Relaxed structures: F-43m ZnSe(110) on F-43m BeSe(100)

6 cells of ZnSe(110) on 10 of BeSe(100), with [001] along [02-1]; the film is strained by +2.1% and −3.7% in the plane and +0.1% along its normal. The learned potential PET-MAD placed the film on the substrate, for up to three pairs of terminations. DFT then relaxed up to 6 Å on each side of the interface, with the rest of the substrate held and the rest of the film rigid, and the same atoms of each slab alone.

The interface (70 Be, 130 Se and 60 Zn atoms), relaxed in r2SCAN+rVV10:
260
Lattice="-3.6455 10.9365 0 -10.9365 -3.6455 0 0 0 53.76" pbc="T T F"
Se -5.472 -0.001 7.097
Se -9.117 3.645 7.097
Se -1.826 3.645 7.097
Se -12.763 7.29 7.097
Se -5.472 7.29 7.097
Be -11.416 -0.001 8.647
Be -6.823 -0.001 8.645
Be -4.125 -0.001 8.647
Be -10.468 3.644 8.645
Be -7.77 3.645 8.647
Be -3.177 3.644 8.645
Be -14.114 7.29 8.645
Be -11.416 7.29 8.647
Be -6.823 7.29 8.645
Be -4.125 7.29 8.647
Se -10.936 -1.824 9.802
Se -7.295 -1.823 9.803
Se -10.94 1.822 9.803
Se -7.291 1.821 9.802
Se -3.649 1.822 9.803
Se -10.936 5.466 9.802
Se -7.295 5.468 9.803
Se -3.645 5.466 9.802
Se -7.291 9.112 9.802
Se -3.649 9.113 9.803
Be -9.116 -1.798 11.103
Be -12.761 1.847 11.103
Be -9.115 1.795 11.099
Be -5.47 1.847 11.103
Be -1.824 1.795 11.099
Be -12.761 5.441 11.099
Be -5.47 5.441 11.099
Be -9.116 5.493 11.103
Be -9.115 9.086 11.099
Be -5.47 9.138 11.103
Se -9.113 0 12.393
Se -5.468 -0.004 12.37
Se -1.822 0 12.393
Se -12.758 3.645 12.393
Se -9.113 3.642 12.37
Se -5.468 3.645 12.393
Se -1.822 3.642 12.37
Se -12.758 7.287 12.37
Se -9.113 7.291 12.393
Se -5.468 7.287 12.37
Be -10.937 0 13.661
Be -7.291 0 13.661
Be -3.646 0 13.661
Be 0 0 13.661
Be -10.937 3.646 13.661
Be -7.291 3.646 13.661
Be -3.646 3.646 13.661
Be -10.937 7.291 13.661
Be -7.291 7.291 13.661
Be -3.646 7.291 13.661
Se -10.937 -1.823 14.95
Se -7.291 -1.823 14.95
Se -10.937 1.823 14.95
Se -7.291 1.823 14.95
Se -3.646 1.823 14.95
Se -10.937 5.468 14.95
Se -7.291 5.468 14.95
Se -3.646 5.468 14.95
Se -7.291 9.114 14.95
Se -3.646 9.114 14.95
Be -9.114 -1.823 16.238
Be -5.468 -1.823 16.238
Be -9.114 1.823 16.238
Be -5.468 1.823 16.238
Be -1.823 1.823 16.238
Be -12.759 5.468 16.238
Be -9.114 5.468 16.238
Be -5.468 5.468 16.238
Be -1.823 5.468 16.238
Be -5.468 9.114 16.238
Se -9.114 0 17.527
Se -5.468 0 17.527
Se -1.823 0 17.527
Se -12.759 3.646 17.527
Se -9.114 3.645 17.527
Se -5.468 3.646 17.527
Se -1.823 3.646 17.527
Se -12.759 7.291 17.527
Se -9.114 7.291 17.527
Se -5.468 7.291 17.527
Be -10.937 0 18.816
Be -7.291 0 18.816
Be -3.646 0 18.816
Be 0 0 18.816
Be -10.937 3.646 18.816
Be -7.291 3.646 18.816
Be -3.646 3.646 18.816
Be -10.937 7.291 18.816
Be -7.291 7.291 18.816
Be -3.646 7.291 18.816
Se -10.933 -1.82 20.104
Se -7.293 -1.823 20.088
Se -10.931 1.827 20.089
Se -7.297 1.821 20.105
Se -3.649 1.821 20.087
Se -10.937 5.468 20.11
Se -7.302 5.464 20.085
Se -3.642 5.467 20.101
Se -7.296 9.116 20.102
Se -3.639 9.117 20.086
Be -9.088 -1.819 21.382
Be -5.497 -1.828 21.379
Be -12.729 1.835 21.374
Be -9.138 1.832 21.39
Be -5.452 1.805 21.373
Be -1.846 1.826 21.369
Be -12.782 5.477 21.386
Be -9.094 5.461 21.389
Be -5.498 5.452 21.357
Be -5.443 9.123 21.361
Se -5.469 7.285 22.624
Se -9.109 0.008 22.685
Se -5.468 -0.015 22.691
Se -1.815 0.009 22.672
Se -9.118 3.648 22.717
Se -5.49 3.623 22.66
Se -12.749 3.656 22.688
Se -1.822 3.654 22.66
Se -12.763 7.303 22.695
Se -9.122 7.285 22.682
Be -3.627 -0.483 23.835
Be -10.943 -0.446 23.84
Be -3.664 4.108 23.788
Be -3.663 6.821 23.794
Be -7.271 7.727 23.802
Be -10.945 -3.155 23.865
Be -7.288 0.444 23.875
Be -7.287 3.177 23.887
Be -10.942 4.13 23.898
Be -10.945 6.847 23.874
Se -3.739 5.462 25.31
Se -7.202 9.07 25.341
Se -10.962 -1.784 25.389
Se -7.259 1.801 25.418
Se -10.955 5.503 25.428
Se -8.345 -2.443 28.346
Se -1.074 -0.031 28.381
Se -10.153 3.01 28.351
Se -6.495 4.272 28.358
Se -4.74 -1.187 28.472
Se -2.836 5.475 28.514
Zn -7.934 2.505 28.972
Zn -13.441 6.755 29.014
Zn -11.563 1.278 29.091
Zn -4.316 3.737 29.078
Zn -9.807 7.965 29.052
Zn -6.175 9.185 29.061
Zn -8.721 -1.246 30.425
Zn -1.455 1.173 30.45
Zn -10.56 4.215 30.42
Zn -6.911 5.439 30.442
Zn -5.121 -0.003 30.527
Zn -3.267 6.692 30.539
Se -11.019 -0.464 30.598
Se -7.41 0.806 30.565
Se -3.743 2 30.597
Se -12.845 5.059 30.577
Se -9.21 6.239 30.571
Se -5.573 7.468 30.593
Se -8.301 -2.517 32.516
Se -1.015 -0.1 32.528
Se -10.143 2.947 32.514
Se -6.494 4.155 32.521
Se -4.668 -1.323 32.551
Zn -11.475 0.917 32.575
Zn -7.853 2.138 32.571
Zn -4.201 3.354 32.582
Se -2.835 5.361 32.559
Zn -13.296 6.401 32.576
Zn -9.664 7.591 32.569
Zn -6.018 8.823 32.58
Zn -8.748 -1.216 34.546
Se -11.038 -0.422 34.547
Zn -5.103 -0.001 34.546
Se -7.393 0.793 34.547
Zn -1.457 1.214 34.546
Se -3.747 2.008 34.547
Zn -10.571 4.252 34.546
Se -12.861 5.046 34.547
Zn -6.925 5.467 34.546
Se -9.215 6.261 34.547
Zn -3.28 6.682 34.546
Se -5.57 7.477 34.547
Se -8.304 -2.549 36.544
Se -4.659 -1.333 36.544
Se -1.013 -0.118 36.544
Zn -11.482 0.91 36.543
Zn -7.837 2.125 36.543
Se -10.127 2.92 36.544
Zn -4.191 3.341 36.543
Se -6.481 4.135 36.544
Se -2.836 5.35 36.544
Zn -13.305 6.378 36.543
Zn -9.659 7.594 36.543
Zn -6.014 8.809 36.543
Zn -8.748 -1.216 38.54
Se -11.038 -0.422 38.54
Zn -5.103 -0.001 38.54
Se -7.393 0.793 38.54
Zn -1.457 1.214 38.54
Se -3.747 2.008 38.54
Zn -10.571 4.252 38.54
Se -12.861 5.046 38.54
Zn -6.925 5.467 38.54
Se -9.215 6.261 38.54
Zn -3.28 6.682 38.54
Se -5.57 7.477 38.54
Se -8.304 -2.549 40.537
Se -4.659 -1.333 40.537
Se -1.013 -0.118 40.537
Zn -11.482 0.91 40.536
Zn -7.837 2.125 40.536
Se -10.127 2.92 40.537
Zn -4.191 3.341 40.536
Se -6.481 4.135 40.537
Se -2.836 5.35 40.537
Zn -13.305 6.378 40.536
Zn -9.659 7.594 40.536
Zn -6.014 8.809 40.536
Zn -8.752 -1.204 42.502
Zn -5.106 0.011 42.502
Zn -1.461 1.226 42.502
Zn -10.575 4.264 42.502
Zn -6.929 5.479 42.502
Zn -3.284 6.695 42.502
Se -11.044 -0.403 42.551
Se -7.399 0.813 42.551
Se -3.753 2.028 42.551
Se -12.867 5.066 42.551
Se -9.221 6.281 42.551
Se -5.576 7.496 42.551
Se -8.3 -2.554 44.496
Se -4.654 -1.339 44.496
Se -1.008 -0.124 44.496
Se -10.122 2.914 44.496
Se -6.477 4.13 44.496
Se -2.831 5.345 44.496
Zn -11.474 0.895 44.616
Zn -7.829 2.11 44.616
Zn -4.183 3.325 44.616
Zn -13.297 6.363 44.616
Zn -9.652 7.578 44.616
Zn -6.006 8.793 44.616
Zn -8.876 -0.824 46.021
Zn -5.23 0.391 46.021
Zn -1.585 1.607 46.021
Zn -10.699 4.644 46.021
Zn -7.053 5.86 46.021
Zn -3.408 7.075 46.021
Se -11.073 -0.305 46.683
Se -7.428 0.91 46.683
Se -3.782 2.125 46.683
Se -12.896 5.163 46.683
Se -9.25 6.378 46.683
Se -5.605 7.593 46.683

The strained slab of F-43m ZnSe(110) alone (60 Se and 60 Zn atoms), relaxed in r2SCAN+rVV10:
120
Lattice="-3.6455 10.9365 0 -10.9365 -3.6455 0 0 0 32" pbc="T T F"
Se -8.349 -2.437 6.857
Se -4.704 -1.222 6.858
Se -1.058 -0.006 6.857
Se -10.173 3.032 6.858
Se -6.527 4.246 6.857
Se -2.881 5.461 6.858
Zn -11.621 1.301 7.522
Zn -7.977 2.517 7.522
Zn -4.33 3.731 7.521
Zn -13.444 6.769 7.521
Zn -9.798 7.985 7.521
Zn -6.153 9.2 7.522
Zn -8.745 -1.235 8.925
Zn -5.1 -0.019 8.925
Zn -1.454 1.196 8.925
Zn -10.568 4.234 8.926
Zn -6.923 5.449 8.925
Zn -3.277 6.664 8.925
Se -11.04 -0.43 9.046
Se -7.395 0.785 9.046
Se -3.75 2.001 9.046
Se -12.864 5.039 9.046
Se -9.217 6.254 9.046
Se -5.572 7.468 9.046
Se -8.314 -2.531 10.99
Se -4.668 -1.316 10.99
Se -1.023 -0.1 10.99
Zn -11.488 0.921 11.04
Zn -7.843 2.136 11.04
Se -10.137 2.937 10.99
Zn -4.197 3.351 11.04
Se -6.491 4.152 10.99
Se -2.846 5.368 10.99
Zn -13.311 6.389 11.04
Zn -9.665 7.604 11.04
Zn -6.019 8.819 11.04
Zn -8.75 -1.221 13.006
Se -11.04 -0.427 13.007
Zn -5.104 -0.006 13.006
Se -7.394 0.789 13.007
Zn -1.459 1.209 13.006
Se -3.749 2.004 13.007
Zn -10.572 4.247 13.006
Se -12.862 5.042 13.007
Zn -6.927 5.462 13.006
Se -9.217 6.257 13.007
Zn -3.281 6.678 13.006
Se -5.571 7.472 13.007
Se -8.306 -2.553 15.003
Se -4.66 -1.338 15.003
Se -1.014 -0.123 15.003
Zn -11.484 0.906 15.003
Zn -7.838 2.121 15.003
Se -10.128 2.915 15.003
Zn -4.193 3.336 15.003
Se -6.483 4.13 15.003
Se -2.837 5.345 15.003
Zn -13.306 6.374 15.003
Zn -9.661 7.589 15.003
Zn -6.016 8.804 15.003
Zn -8.75 -1.221 17
Se -11.04 -0.427 17
Zn -5.104 -0.006 17
Se -7.394 0.789 17
Zn -1.459 1.209 17
Se -3.749 2.004 17
Zn -10.572 4.247 17
Se -12.862 5.042 17
Zn -6.927 5.462 17
Se -9.217 6.257 17
Zn -3.281 6.678 17
Se -5.571 7.472 17
Se -8.306 -2.553 18.997
Se -4.66 -1.338 18.997
Se -1.014 -0.123 18.997
Zn -11.484 0.906 18.996
Zn -7.838 2.121 18.996
Se -10.128 2.915 18.997
Zn -4.193 3.336 18.996
Se -6.483 4.13 18.997
Se -2.837 5.345 18.997
Zn -13.306 6.374 18.996
Zn -9.661 7.589 18.996
Zn -6.016 8.804 18.996
Zn -8.753 -1.209 20.962
Se -11.046 -0.407 21.011
Zn -5.108 0.007 20.962
Se -7.4 0.808 21.011
Zn -1.462 1.222 20.962
Se -3.755 2.023 21.011
Zn -10.576 4.26 20.962
Se -12.868 5.061 21.011
Zn -6.931 5.475 20.962
Se -9.223 6.276 21.011
Zn -3.285 6.69 20.962
Se -5.577 7.491 21.011
Se -8.301 -2.558 22.956
Se -4.656 -1.343 22.956
Se -1.01 -0.128 22.956
Se -10.124 2.91 22.956
Se -6.478 4.125 22.956
Se -2.833 5.34 22.956
Zn -11.476 0.89 23.075
Zn -7.83 2.105 23.075
Zn -4.185 3.32 23.075
Zn -13.299 6.358 23.075
Zn -9.653 7.573 23.075
Zn -6.008 8.789 23.075
Zn -8.877 -0.828 24.481
Zn -5.232 0.387 24.481
Zn -1.586 1.602 24.481
Zn -10.7 4.64 24.481
Zn -7.055 5.855 24.481
Zn -3.409 7.07 24.481
Se -11.075 -0.31 25.143
Se -7.429 0.905 25.143
Se -3.784 2.12 25.143
Se -12.897 5.158 25.143
Se -9.252 6.374 25.143
Se -5.606 7.589 25.143
